Relaxed structures: I4/mmm Ba4Sb2O(101) on P21/c BaO2H2(10-1)

3 cells of Ba4Sb2O(101) on 2 of BaO2H2(10-1), with [1-3-1] along [111]; the film is strained by −1.1% and −2.2% in the plane and +1.0% along its normal. The learned potential PET-MAD placed the film on the substrate, for up to three pairs of terminations. DFT then relaxed up to 6 Å on each side of the interface, with the rest of the substrate held and the rest of the film rigid, and the same atoms of each slab alone.

The interface (108 Ba, 96 H, 111 O and 30 Sb atoms), relaxed in r2SCAN+rVV10:
345
Lattice="7.7902 9.2804 0 -7.7902 9.2804 0 0 0 60.48" pbc="T T F"
H -1.634 3.978 7.117
H -1.634 13.258 7.117
H -1.426 9.104 7.67
H 6.364 9.104 7.67
O -1.714 4.117 8.066
O -1.714 13.397 8.066
O -0.948 9.372 8.46
O 6.843 9.372 8.46
O 2.831 3.863 8.899
O -4.051 8.615 8.949
O 3.739 8.615 8.949
O 2.831 13.143 8.899
H -0.252 1.579 9.249
Ba -3.388 5.906 9.216
Ba 4.402 5.906 9.216
H -0.252 10.86 9.249
H -1.105 7.667 9.358
Ba -2.893 11.264 9.36
Ba 4.897 11.264 9.36
H -1.105 16.948 9.358
Ba 0.379 4.591 9.621
Ba 0.378 13.871 9.621
H 2.714 3.308 9.691
Ba -6.497 8.773 9.706
Ba 1.293 8.773 9.706
H 2.714 12.588 9.691
H -3.581 8.669 9.796
H 4.209 8.669 9.796
O -0.892 6.911 9.942
O -0.892 16.191 9.942
O -0.011 2.005 10.092
O -0.011 11.286 10.092
H -1.779 8.986 10.622
H 6.011 8.985 10.622
H -6.051 11.33 10.72
H 1.74 11.33 10.72
O 2.307 6.301 10.846
O 2.307 15.582 10.846
O -5.15 11.307 11.091
O 2.64 11.307 11.091
O -2.633 4.189 11.173
O -2.633 13.47 11.173
O -2.323 9.287 11.362
O 5.467 9.287 11.362
H 1.819 6.819 11.505
H 1.819 16.1 11.505
H -1.743 4.3 11.554
H -1.743 13.58 11.554
O 0.08 4.43 12.295
O -6.754 8.681 12.256
O 1.036 8.681 12.256
O 0.08 13.711 12.295
H -4.177 6.841 12.351
H 3.613 6.841 12.351
H -2.75 12.337 12.594
H 5.04 12.337 12.594
Ba -0.42 1.647 12.678
Ba -1.165 7.001 12.715
Ba -0.42 10.928 12.678
Ba -1.165 16.282 12.715
Ba 2.772 4.281 12.794
Ba 2.772 13.561 12.794
Ba -4.289 9.647 13.048
Ba 3.501 9.647 13.048
H -6.676 8.183 13.109
H 1.115 8.183 13.109
H -0.255 4.494 13.206
H -0.255 13.774 13.206
O -3.859 6.861 13.27
O 3.931 6.861 13.27
O -2.829 11.897 13.47
O 4.962 11.897 13.47
H -2.047 4.298 14.115
H -5.645 6.958 14.061
H 2.146 6.958 14.061
H -2.048 13.579 14.115
O 1.574 2 14.316
O 1.574 11.281 14.316
O 1.253 7.118 14.428
O 1.253 16.399 14.428
O -1.253 9.113 14.555
O 6.537 9.113 14.555
O -1.574 4.95 14.667
O -1.574 14.231 14.667
H 2.047 2.652 14.868
H -2.146 9.273 14.922
H 5.645 9.273 14.922
H 2.047 11.932 14.868
O 2.829 4.334 15.513
O 2.829 13.614 15.513
H 0.311 2.493 15.733
O -3.941 9.333 15.677
O 3.849 9.333 15.677
H 0.311 11.774 15.733
Ba -3.5 6.56 15.95
Ba 4.29 6.56 15.95
H -1.153 8.03 15.947
H 6.637 8.03 15.947
Ba -2.765 11.923 16.146
Ba 5.025 11.923 16.146
Ba -6.66 9.239 16.173
Ba 1.13 9.239 16.173
H 2.742 3.852 16.372
Ba 0.395 5.322 16.37
H 2.742 13.133 16.372
Ba 0.395 14.602 16.37
O -0.046 2.549 16.643
H -3.584 9.389 16.586
H 4.206 9.389 16.586
O -0.046 11.83 16.643
O -1.066 7.548 16.807
O -1.066 16.829 16.807
H 1.75 2.609 17.397
H 1.75 11.89 17.397
H -1.848 9.23 17.451
H 5.943 9.23 17.451
O -5.469 6.932 17.653
O 2.321 6.932 17.653
O -5.148 12.05 17.764
O 2.642 12.05 17.764
O -2.642 4.764 17.892
O -2.642 14.044 17.892
O -2.321 9.882 18.003
O 5.469 9.882 18.003
H -5.943 7.583 18.204
H 1.848 7.583 18.204
H -1.75 4.924 18.258
H -1.75 14.204 18.258
O -6.724 9.265 18.849
O 1.066 9.265 18.849
O 0.046 4.984 19.013
O 0.046 14.264 19.013
H -4.206 7.425 19.07
H 3.584 7.425 19.07
Ba -0.395 2.211 19.286
H -2.742 3.681 19.283
Ba -0.395 11.492 19.286
H -2.742 12.961 19.283
Ba 2.765 4.89 19.51
Ba -1.13 7.574 19.482
Ba 2.765 14.171 19.51
Ba -1.13 16.854 19.482
H -6.637 8.784 19.709
H 1.153 8.784 19.709
Ba -4.29 10.253 19.706
Ba 3.5 10.253 19.706
H -0.311 5.04 19.922
H -0.311 14.32 19.922
O -3.849 7.481 19.979
O 3.941 7.481 19.979
O -2.829 12.48 20.143
O 4.962 12.48 20.143
H -5.645 7.541 20.734
H 2.146 7.541 20.734
H -2.047 4.881 20.788
H -2.048 14.161 20.788
O 1.574 2.583 20.989
O 1.574 11.863 20.989
O 1.253 7.701 21.101
O 1.253 16.981 21.101
O -1.253 9.695 21.228
O 6.537 9.695 21.228
O -1.574 5.533 21.34
O -1.574 14.813 21.34
H 2.047 3.235 21.541
H 2.047 12.515 21.541
H -2.146 9.855 21.595
H 5.645 9.855 21.595
O 2.85 4.936 22.185
O 2.85 14.212 22.23
O -3.911 9.933 22.406
O 3.876 9.921 22.354
H 0.293 12.287 22.433
H 0.364 3.108 22.546
Ba -3.48 7.167 22.626
Ba 4.348 7.161 22.573
H 6.682 8.669 22.597
H -1.215 8.661 22.797
Ba 5.066 12.499 22.84
Ba 1.135 9.766 22.893
Ba -2.734 12.478 22.852
H 2.786 4.44 23.031
Ba -6.616 9.845 22.958
H 2.731 13.631 23.013
Ba 0.384 15.195 22.985
Ba 0.384 5.924 23.065
H -3.654 9.953 23.344
H 4.16 9.974 23.281
O -0.056 12.338 23.342
O 0.008 3.158 23.451
O 6.773 8.184 23.453
O -1.115 8.151 23.627
H 1.726 12.389 23.993
O 2.309 7.523 24.179
H 5.944 9.887 24.183
H 1.933 3.224 24.255
O -5.516 7.546 24.291
H -1.948 9.753 24.433
O 2.63 12.439 24.359
O -2.421 14.708 24.43
O -2.583 5.387 24.53
O -4.914 12.628 24.451
O 5.573 10.555 24.783
H 1.823 8.012 24.865
H -1.535 14.749 24.853
H -1.731 5.575 24.959
H -5.729 8.2 24.979
O -2.395 10.35 25.061
H 3.712 8.19 25.417
O 1.003 9.7 25.649
O 0.062 14.764 25.581
O -6.68 9.883 25.703
O 0.03 5.646 25.758
Ba 2.755 14.685 25.917
H -2.697 4.342 26.003
Ba 3.239 5.658 26.019
Ba -0.271 11.972 26.001
Ba -0.456 2.855 26.068
Ba 6.744 8.128 26.069
H -2.329 13.72 26.081
H 0.555 6.269 26.305
O 4.149 8.158 26.286
Ba -1.349 8.03 26.44
H 1.148 9.068 26.376
Ba 3.461 10.781 26.45
H -0.063 14.958 26.537
H -6.616 9.757 26.676
Ba -4.261 11.205 26.738
O -2.876 3.772 26.777
H 1.088 4.645 26.9
O -2.537 13.24 26.902
O 1.677 3.953 27.262
H 2.238 7.823 27.265
O 1.362 7.422 27.412
O -3.735 7.151 27.526
H -4.474 7.782 27.485
O 1.767 12.805 27.548
O -0.42 15.867 28.065
H 1.613 12.265 28.343
H 0.426 15.884 28.55
Ba -1.268 13.661 29.249
Ba 4.027 13.682 29.184
Sb -6.48 10.122 29.431
Sb -1.288 10.28 29.397
Ba 1.344 4.146 29.736
Sb 3.963 10.423 29.895
Ba 1.38 8.09 30.015
Ba -3.822 8.037 30.172
Ba 6.464 8.084 30.223
Sb -1.263 5.648 31.241
Sb 3.979 5.623 31.219
Sb 1.392 14.905 31.256
Ba 1.398 11.521 32.144
Ba -1.339 2.224 32.217
Ba -3.728 11.499 32.189
Ba -6.424 8.703 32.804
Ba -1.2 8.682 32.802
O -3.815 8.95 32.76
O 1.349 8.886 32.802
O 6.555 8.862 32.809
Ba 3.918 8.628 32.903
Ba -3.851 5.737 33.815
Ba 1.349 5.761 33.85
Ba -1.177 15.04 33.807
Sb 1.372 2.469 34.788
Sb -1.225 11.749 34.788
Sb 3.969 11.749 34.788
Ba -3.827 9.387 35.465
Ba 1.367 9.387 35.465
Ba 6.56 9.388 35.465
Sb -1.232 7.024 36.143
Sb 3.961 7.024 36.143
Sb 1.365 16.304 36.143
Ba -1.225 3.763 37.164
Ba -3.822 13.044 37.164
Ba 1.372 13.044 37.164
Ba -6.423 10.098 38.016
O -3.826 10.094 38.016
Ba -1.23 10.098 38.016
O 1.368 10.094 38.016
Ba 3.964 10.098 38.016
O 6.561 10.094 38.016
Ba -3.829 7.15 38.865
Ba 1.364 7.15 38.865
Ba -1.232 16.431 38.865
Sb 1.372 3.891 39.887
Sb -1.225 13.171 39.887
Sb 3.969 13.171 39.887
Ba -1.23 1.529 40.564
Ba -3.827 10.809 40.564
Ba 1.367 10.809 40.564
Sb -6.426 8.446 41.241
Sb -1.232 8.446 41.241
Sb 3.961 8.446 41.241
Ba -1.225 5.185 42.263
Ba 3.969 5.185 42.263
Ba 1.372 14.466 42.263
O -1.229 2.236 43.114
Ba 1.367 2.24 43.114
O -3.826 11.516 43.114
Ba -1.23 11.52 43.114
O 1.368 11.516 43.114
Ba 3.964 11.52 43.114
Ba -3.829 8.572 43.964
Ba 1.364 8.572 43.964
Ba 6.558 8.572 43.964
Sb -3.821 5.313 44.985
Sb 1.372 5.313 44.985
Sb -1.225 14.593 44.985
Ba -1.23 2.951 45.662
Ba -3.827 12.231 45.662
Ba 1.367 12.231 45.662
Sb -6.426 9.868 46.34
Sb -1.232 9.868 46.34
Sb 3.961 9.868 46.34
Ba -1.225 6.607 47.361
Ba 3.969 6.607 47.361
Ba 1.372 15.888 47.361
O -1.229 3.658 48.213
Ba 1.367 3.662 48.213
O -3.826 12.938 48.213
Ba -1.23 12.942 48.213
O 1.368 12.938 48.213
Ba 3.964 12.942 48.213
Ba -3.828 10.026 49.04
Ba 1.365 10.026 49.04
Ba 6.559 10.026 49.04
Sb -3.826 6.7 50.121
Sb 1.368 6.7 50.121
Sb -1.229 15.98 50.121
Ba -1.229 4.197 50.822
Ba -3.825 13.477 50.822
Ba 1.368 13.477 50.822
Sb 1.367 1.974 51.347
Sb -1.23 11.255 51.347
Sb 3.963 11.255 51.347
Ba -6.422 7.839 52.155
Ba -1.229 7.839 52.155
Ba 3.965 7.839 52.155
O -1.229 5.546 53.083
O 3.965 5.546 53.083
O 1.368 14.826 53.083
Ba -3.826 4.842 53.327
Ba 1.368 4.842 53.327
Ba -1.229 14.122 53.327

The strained slab of I4/mmm Ba4Sb2O(101) alone (60 Ba, 15 O and 30 Sb atoms), relaxed in r2SCAN+rVV10:
105
Lattice="7.7902 9.2804 0 -7.7902 9.2804 0 0 0 38.4" pbc="T T F"
Ba 1.482 4.257 7.079
Ba -1.115 13.538 7.079
Ba 4.079 13.538 7.079
Sb -6.307 10.493 8.016
Sb -1.114 10.493 8.016
Sb 4.08 10.493 8.016
Ba -3.709 8.222 8.164
Ba 1.485 8.222 8.164
Ba 6.678 8.222 8.164
Sb -1.115 5.667 8.858
Sb 4.078 5.667 8.858
Sb 1.482 14.947 8.858
Ba -1.113 2.42 10.178
Ba -3.709 11.7 10.178
Ba 1.484 11.7 10.178
O -3.71 8.441 10.785
O 1.484 8.441 10.785
O 6.677 8.441 10.785
Ba -6.306 8.648 10.893
Ba -1.113 8.648 10.893
Ba 4.081 8.648 10.893
Ba -3.71 5.83 11.648
Ba 1.484 5.83 11.648
Ba -1.113 15.11 11.648
Sb 1.488 2.45 12.761
Sb -1.109 11.731 12.761
Sb 4.085 11.731 12.761
Ba -3.711 9.369 13.438
Ba 1.483 9.369 13.438
Ba 6.676 9.369 13.438
Sb -1.116 7.005 14.115
Sb 4.077 7.005 14.115
Sb 1.48 16.286 14.115
Ba -1.109 3.745 15.136
Ba -3.706 13.025 15.136
Ba 1.488 13.025 15.136
Ba -6.307 10.08 15.988
O -3.71 10.076 15.988
Ba -1.114 10.08 15.988
O 1.483 10.076 15.988
Ba 4.08 10.08 15.988
O 6.677 10.076 15.988
Ba -3.714 7.132 16.837
Ba 1.48 7.132 16.837
Ba -1.117 16.412 16.837
Sb 1.488 3.872 17.859
Sb -1.109 13.153 17.859
Sb 4.085 13.153 17.859
Ba -1.114 1.511 18.536
Ba -3.711 10.791 18.536
Ba 1.483 10.791 18.536
Sb -6.31 8.427 19.213
Sb -1.116 8.427 19.213
Sb 4.077 8.427 19.213
Ba -1.109 5.167 20.235
Ba 4.084 5.167 20.235
Ba 1.488 14.447 20.235
O -1.113 2.217 21.087
Ba 1.483 2.222 21.087
O -3.71 11.498 21.087
Ba -1.114 11.502 21.087
O 1.483 11.498 21.087
Ba 4.08 11.502 21.087
Ba -3.714 8.554 21.936
Ba 1.48 8.554 21.936
Ba 6.673 8.554 21.936
Sb -3.706 5.294 22.958
Sb 1.488 5.294 22.958
Sb -1.109 14.575 22.958
Ba -1.114 2.933 23.635
Ba -3.711 12.213 23.635
Ba 1.483 12.213 23.635
Sb -6.31 9.849 24.312
Sb -1.116 9.849 24.312
Sb 4.077 9.849 24.312
Ba -1.109 6.589 25.334
Ba 4.084 6.589 25.334
Ba 1.488 15.869 25.334
O -1.113 3.639 26.185
Ba 1.483 3.643 26.185
O -3.71 12.92 26.185
Ba -1.114 12.924 26.185
O 1.483 12.92 26.185
Ba 4.08 12.924 26.185
Ba -3.713 10.008 27.012
Ba 1.481 10.008 27.012
Ba 6.674 10.008 27.012
Sb -3.71 6.681 28.093
Sb 1.483 6.681 28.093
Sb -1.113 15.962 28.093
Ba -1.113 4.178 28.795
Ba -3.71 13.459 28.795
Ba 1.484 13.459 28.795
Sb 1.482 1.956 29.319
Sb -1.115 11.236 29.319
Sb 4.079 11.236 29.319
Ba -6.307 7.821 30.127
Ba -1.113 7.821 30.127
Ba 4.08 7.821 30.127
O -1.113 5.527 31.055
O 4.08 5.527 31.055
O 1.484 14.808 31.055
Ba -3.71 4.824 31.299
Ba 1.483 4.824 31.299
Ba -1.113 14.104 31.299

The interface (108 Ba, 96 H, 111 O and 30 Sb atoms), relaxed in r2SCAN+rVV10:
345
Lattice="7.7902 9.2804 0 -7.7902 9.2804 0 0 0 60.48" pbc="T T F"
H -1.634 3.978 7.322
H -1.634 13.258 7.322
H -1.426 9.104 7.874
H 6.364 9.104 7.874
O -1.714 4.117 8.271
O -1.714 13.397 8.271
O -0.948 9.372 8.665
O 6.843 9.372 8.665
O 2.831 3.863 9.103
O 2.831 13.143 9.103
O -4.051 8.615 9.154
O 3.739 8.615 9.154
Ba -3.388 5.906 9.42
Ba 4.402 5.906 9.42
H -0.252 1.579 9.454
H -0.252 10.86 9.454
H -1.105 7.667 9.562
Ba -2.893 11.264 9.564
Ba 4.897 11.264 9.564
H -1.105 16.948 9.562
Ba 0.379 4.591 9.825
Ba 0.378 13.871 9.825
H 2.714 3.308 9.896
Ba -6.497 8.773 9.911
Ba 1.293 8.773 9.911
H 2.714 12.588 9.896
H -3.581 8.669 10
H 4.209 8.669 10
O -0.892 6.911 10.146
O -0.892 16.191 10.146
O -0.011 2.005 10.296
O -0.011 11.286 10.296
H -1.779 8.986 10.826
H 6.011 8.985 10.826
H -6.051 11.33 10.925
H 1.74 11.33 10.925
O 2.307 6.301 11.05
O 2.307 15.582 11.05
O -5.15 11.307 11.296
O 2.64 11.307 11.296
O -2.633 4.189 11.378
O -2.633 13.47 11.378
O -2.323 9.287 11.566
O 5.467 9.287 11.566
H 1.819 6.819 11.71
H 1.819 16.1 11.71
H -1.743 4.3 11.759
H -1.743 13.58 11.759
O 0.08 4.43 12.5
O -6.754 8.681 12.46
O 1.036 8.681 12.46
O 0.08 13.711 12.5
H -4.177 6.841 12.556
H 3.613 6.841 12.556
H -2.75 12.337 12.799
H 5.04 12.337 12.799
Ba -0.42 1.647 12.883
Ba -1.165 7.001 12.919
Ba -0.42 10.928 12.883
Ba -1.165 16.282 12.919
Ba 2.772 4.281 12.998
Ba 2.772 13.561 12.998
H -6.676 8.183 13.313
H 1.115 8.183 13.313
Ba -4.289 9.647 13.252
Ba 3.501 9.647 13.252
H -0.255 4.494 13.41
H -0.255 13.774 13.41
O -3.859 6.861 13.475
O 3.931 6.861 13.475
O -2.829 11.897 13.675
O 4.962 11.897 13.675
H -2.047 4.298 14.319
H -5.645 6.958 14.265
H 2.146 6.958 14.265
H -2.048 13.579 14.319
O 1.574 2 14.521
O 1.574 11.281 14.521
O 1.253 7.118 14.632
O 1.253 16.399 14.632
O -1.253 9.113 14.76
O 6.537 9.113 14.76
O -1.574 4.95 14.871
O -1.574 14.231 14.871
H 2.047 2.652 15.073
H -2.146 9.273 15.126
H 5.645 9.273 15.126
H 2.047 11.932 15.073
O 2.829 4.334 15.717
O 2.829 13.614 15.717
H 0.311 2.493 15.938
O -3.941 9.333 15.881
O 3.849 9.333 15.881
H 0.311 11.774 15.938
Ba -3.5 6.56 16.154
Ba 4.29 6.56 16.154
H -1.153 8.03 16.151
H 6.637 8.03 16.151
Ba -6.66 9.239 16.378
Ba 1.13 9.239 16.378
Ba -2.765 11.923 16.351
Ba 5.025 11.923 16.351
H 2.742 3.852 16.577
Ba 0.395 5.322 16.574
H 2.742 13.133 16.577
Ba 0.395 14.602 16.574
O -0.046 2.549 16.847
H -3.584 9.389 16.791
H 4.206 9.389 16.791
O -0.046 11.83 16.847
O -1.066 7.548 17.011
O -1.066 16.829 17.011
H 1.75 2.609 17.602
H 1.75 11.89 17.602
H -1.848 9.23 17.656
H 5.943 9.23 17.656
O -5.469 6.932 17.857
O 2.321 6.932 17.857
O -5.148 12.05 17.969
O 2.642 12.05 17.969
O -2.642 4.764 18.096
O -2.642 14.044 18.096
O -2.321 9.882 18.208
O 5.469 9.882 18.208
H -5.943 7.583 18.409
H 1.848 7.583 18.409
H -1.75 4.924 18.463
H -1.75 14.204 18.463
O -6.724 9.265 19.054
O 1.066 9.265 19.054
O 0.046 4.984 19.218
O 0.046 14.264 19.218
H -4.206 7.425 19.274
H 3.584 7.425 19.274
Ba -0.395 2.211 19.491
H -2.742 3.681 19.488
Ba -0.395 11.492 19.491
H -2.742 12.961 19.488
Ba 2.765 4.89 19.714
Ba -1.13 7.574 19.687
Ba 2.765 14.171 19.714
Ba -1.13 16.854 19.687
H -6.637 8.784 19.914
H 1.153 8.784 19.914
Ba -4.29 10.253 19.911
Ba 3.5 10.253 19.911
H -0.311 5.04 20.127
H -0.311 14.32 20.127
O -3.849 7.481 20.184
O 3.941 7.481 20.184
O -2.829 12.48 20.348
O 4.962 12.48 20.348
H -5.645 7.541 20.938
H 2.146 7.541 20.938
H -2.047 4.881 20.992
H -2.048 14.161 20.992
O 1.574 2.583 21.194
O 1.574 11.863 21.194
O 1.253 7.701 21.305
O 1.253 16.981 21.305
O -1.253 9.695 21.433
O 6.537 9.695 21.433
O -1.574 5.533 21.544
O -1.574 14.813 21.544
H 2.047 3.235 21.745
H 2.047 12.515 21.745
H -2.146 9.855 21.799
H 5.645 9.855 21.799
O 2.86 4.901 22.373
O 2.875 14.145 22.403
O -3.94 9.909 22.581
O 3.858 9.957 22.639
H 0.365 12.324 22.639
H 0.324 3.066 22.708
Ba -3.502 7.121 22.819
H -1.133 8.596 22.784
Ba 4.295 7.141 22.863
H 6.611 8.671 22.865
Ba -6.668 9.823 23.045
Ba -2.749 12.54 22.999
Ba 5.051 12.526 23.101
Ba 0.433 5.856 23.232
Ba 1.136 9.793 23.16
Ba 0.387 15.158 23.161
H 2.8 4.505 23.274
H 2.769 13.769 23.3
H -3.541 9.961 23.467
H 4.205 9.96 23.545
O 0.008 12.387 23.545
O -0.042 3.101 23.609
O -1.033 8.121 23.644
O 6.706 8.199 23.722
O -5.62 7.547 24.348
H -1.666 9.973 24.266
H 1.874 3.241 24.426
H 1.829 12.54 24.402
H 5.914 9.974 24.541
O 2.337 7.547 24.58
O 2.755 3.5 24.746
O -2.697 14.621 24.683
O 2.704 12.646 24.821
O -2.598 5.497 24.861
O -2.198 10.529 24.856
O 5.545 10.641 25.145
H -1.695 5.381 25.223
H -6.034 7.239 25.171
H -1.879 14.808 25.174
H 1.766 7.614 25.357
H -4.42 8.1 25.563
H -6.033 9.199 25.631
O -0.111 14.862 25.711
O 0.042 5.366 25.79
O -6.534 10.004 25.837
H 3.839 8.059 25.882
O 0.748 9.915 26.065
Ba -1.504 8.02 26.191
Ba -0.453 12.354 26.152
Ba -0.265 2.837 26.317
H 1.105 9.055 26.345
H 0.54 15.225 26.346
Ba -0.814 17.45 26.304
H 0.328 6.022 26.463
O -4.031 8.248 26.451
Ba 3.122 5.525 26.553
Ba -3.988 11.022 26.574
O 4.334 8.072 26.718
Ba 3.321 10.755 26.696
Ba 3.335 14.456 26.774
H -5.468 7.532 26.85
O 1.488 16.369 27.13
O 0.936 7.356 27.318
O -2.689 13.098 27.59
O 5.067 12.465 27.876
O 1.53 12.664 27.899
O 1.849 2.843 28.135
H -2.406 13.865 28.126
H 0.849 6.876 28.17
H 1.205 13.422 28.417
H -2.528 3.852 28.558
O -2.371 9.886 28.588
H 2.132 3.511 28.778
Ba -5.723 9.072 28.759
O 7.421 9.568 28.826
Ba 0.208 9.474 28.888
Ba 4.99 8.864 29.148
O 2.711 9.884 29.131
Ba -0.202 2.592 30.099
Ba -2.734 11.909 30.087
Ba 2.69 12.056 30.346
Sb -0.116 6.023 30.658
Sb 2.535 15.379 30.779
Sb -2.73 15.215 30.88
Ba -2.68 8.29 31.127
Ba 2.442 8.218 31.421
Ba -0.12 17.455 31.428
Sb -5.342 10.661 32.114
Sb -0.092 10.707 32.206
Sb 5.151 10.677 32.315
Ba 2.482 4.7 33.166
Ba -2.664 4.835 33.188
Ba -0.109 14.007 33.199
Ba -5.295 7.615 33.971
O -2.698 7.619 33.971
Ba -0.101 7.615 33.971
O 2.496 7.619 33.971
Ba 5.092 7.615 33.971
O -0.101 16.9 33.971
Ba -0.104 1.283 34.821
Ba -2.701 10.563 34.821
Ba 2.493 10.563 34.821
Sb -0.096 4.542 35.842
Sb -2.693 13.823 35.842
Sb 2.501 13.823 35.842
Ba -2.698 6.904 36.519
Ba 2.495 6.904 36.519
Ba -0.101 16.184 36.519
Sb -5.297 9.268 37.197
Sb -0.104 9.268 37.197
Sb 5.09 9.268 37.197
Ba -2.693 3.248 38.218
Ba 2.5 3.248 38.218
Ba -0.097 12.528 38.218
O -2.697 6.197 39.07
Ba -0.101 6.193 39.07
O 2.496 6.197 39.07
Ba 5.092 6.193 39.07
O -0.101 15.478 39.07
Ba 2.496 15.474 39.07
Ba -2.701 9.141 39.919
Ba 2.493 9.141 39.919
Ba -0.104 18.422 39.919
Sb -0.096 3.12 40.941
Sb -2.693 12.401 40.941
Sb 2.501 12.401 40.941
Ba -2.698 5.482 41.618
Ba 2.495 5.482 41.618
Ba -0.101 14.762 41.618
Sb -5.297 7.846 42.295
Sb -0.104 7.846 42.295
Sb 5.09 7.846 42.295
Ba -5.29 11.106 43.317
Ba -0.097 11.106 43.317
Ba 5.097 11.106 43.317
O -2.697 4.775 44.168
Ba -0.101 4.771 44.168
O 2.496 4.775 44.168
Ba -2.698 14.051 44.168
O -0.101 14.056 44.168
Ba 2.495 14.051 44.168
Ba -2.701 7.719 45.018
Ba 2.493 7.719 45.018
Ba -0.104 17 45.018
Sb -0.096 1.698 46.039
Sb -2.693 10.979 46.039
Sb 2.501 10.979 46.039
Ba -2.698 4.06 46.716
Ba 2.495 4.06 46.716
Ba -0.101 13.34 46.716
Sb -5.297 6.424 47.394
Sb -0.104 6.424 47.394
Sb 5.09 6.424 47.394
Ba -5.291 9.791 48.49
Ba -0.098 9.791 48.49
Ba 5.096 9.791 48.49
Ba -0.1 3.346 49.241
Ba -2.696 12.626 49.241
Ba 2.497 12.626 49.241
O 2.496 3.12 49.371
O -0.101 12.4 49.371
O 5.093 12.4 49.371
Ba -2.702 6.416 49.96
Ba 2.491 6.416 49.96
Ba -0.105 15.697 49.96
Sb -0.11 0.363 51.275
Sb -2.707 9.643 51.275
Sb 2.486 9.643 51.275
Ba -5.29 12.203 51.992
Ba -0.097 12.203 51.992
Ba 5.097 12.203 51.992
Sb -0.097 5.178 52.106
Sb -2.694 14.458 52.106
Sb 2.5 14.458 52.106
Ba -5.309 8.219 53.053
Ba -0.116 8.219 53.053
Ba 5.078 8.219 53.053

The strained slab of I4/mmm Ba4Sb2O(101) alone (60 Ba, 15 O and 30 Sb atoms), relaxed in r2SCAN+rVV10:
105
Lattice="7.7902 9.2804 0 -7.7902 9.2804 0 0 0 38.4" pbc="T T F"
Ba -5.287 9.023 7.097
Ba -0.094 9.023 7.098
Ba 5.096 9.023 7.097
O -0.071 0.419 7.331
O -2.67 9.699 7.331
O 2.525 9.698 7.33
Ba -0.087 2.71 8.324
Ba -2.684 11.991 8.324
Ba 2.51 11.991 8.325
Sb -0.088 6.101 9.066
Sb 5.105 6.101 9.065
Sb 2.509 15.381 9.065
Ba -2.687 8.317 9.589
Ba 2.507 8.317 9.591
Ba -0.09 17.598 9.587
Sb -5.281 10.81 10.323
Sb -0.087 10.811 10.323
Sb 5.106 10.811 10.323
Ba -2.683 4.875 11.383
Ba 2.51 4.874 11.383
Ba -0.087 14.156 11.383
Ba -5.281 7.766 12.213
O -2.684 7.771 12.213
Ba -0.087 7.766 12.213
O 2.51 7.771 12.213
Ba 5.106 7.766 12.213
O -0.087 17.051 12.213
Ba -0.09 1.434 13.062
Ba -2.687 10.715 13.062
Ba 2.506 10.715 13.062
Sb -0.082 4.694 14.084
Sb -2.679 13.974 14.084
Sb 2.514 13.974 14.084
Ba -2.684 7.055 14.761
Ba 2.509 7.055 14.761
Ba -0.088 16.336 14.761
Sb -5.283 9.419 15.438
Sb -0.09 9.419 15.438
Sb 5.104 9.419 15.438
Ba -2.679 3.399 16.459
Ba 2.514 3.399 16.459
Ba -0.083 12.68 16.459
Ba -5.281 6.345 17.311
O -2.684 6.349 17.311
Ba -0.087 6.345 17.311
O 2.51 6.349 17.311
Ba 5.106 6.345 17.311
O -0.087 15.629 17.311
Ba -2.687 9.293 18.16
Ba 2.506 9.293 18.16
Ba 7.7 9.293 18.16
Sb -0.082 3.272 19.182
Sb -2.679 12.552 19.182
Sb 2.514 12.552 19.182
Ba -2.684 5.633 19.859
Ba 2.509 5.633 19.859
Ba -0.088 14.914 19.859
Sb -5.283 7.997 20.536
Sb -0.09 7.997 20.536
Sb 5.104 7.997 20.536
Ba -5.276 11.258 21.558
Ba -0.083 11.258 21.558
Ba 5.111 11.258 21.558
O -2.684 4.927 22.41
Ba -0.087 4.923 22.41
O 2.51 4.927 22.41
Ba -2.684 14.203 22.41
O -0.087 14.207 22.41
Ba 2.509 14.203 22.41
Ba -2.687 7.871 23.259
Ba 2.506 7.871 23.259
Ba -0.09 17.151 23.259
Sb -0.082 1.85 24.281
Sb -2.679 11.13 24.281
Sb 2.514 11.13 24.281
Ba -2.684 4.212 24.958
Ba 2.509 4.212 24.958
Ba -0.088 13.492 24.958
Sb -5.283 6.575 25.635
Sb -0.09 6.575 25.635
Sb 5.103 6.575 25.635
Ba -5.277 9.943 26.731
Ba -0.084 9.943 26.731
Ba 5.11 9.943 26.731
Ba -0.086 3.497 27.482
Ba -2.683 12.778 27.482
Ba 2.511 12.778 27.482
O -2.684 3.272 27.613
O 2.51 3.272 27.613
O -0.087 12.552 27.613
Ba -2.688 6.568 28.202
Ba 2.505 6.568 28.202
Ba -0.092 15.848 28.202
Sb -0.097 0.514 29.517
Sb -2.693 9.794 29.517
Sb 2.5 9.794 29.517
Ba 2.514 3.074 30.233
Ba -0.083 12.354 30.233
Ba 5.111 12.354 30.233
Sb -0.083 5.329 30.347
Sb -2.68 14.61 30.347
Sb 2.513 14.61 30.347
Ba -5.296 8.37 31.295
Ba -0.102 8.37 31.295
Ba 5.091 8.37 31.295
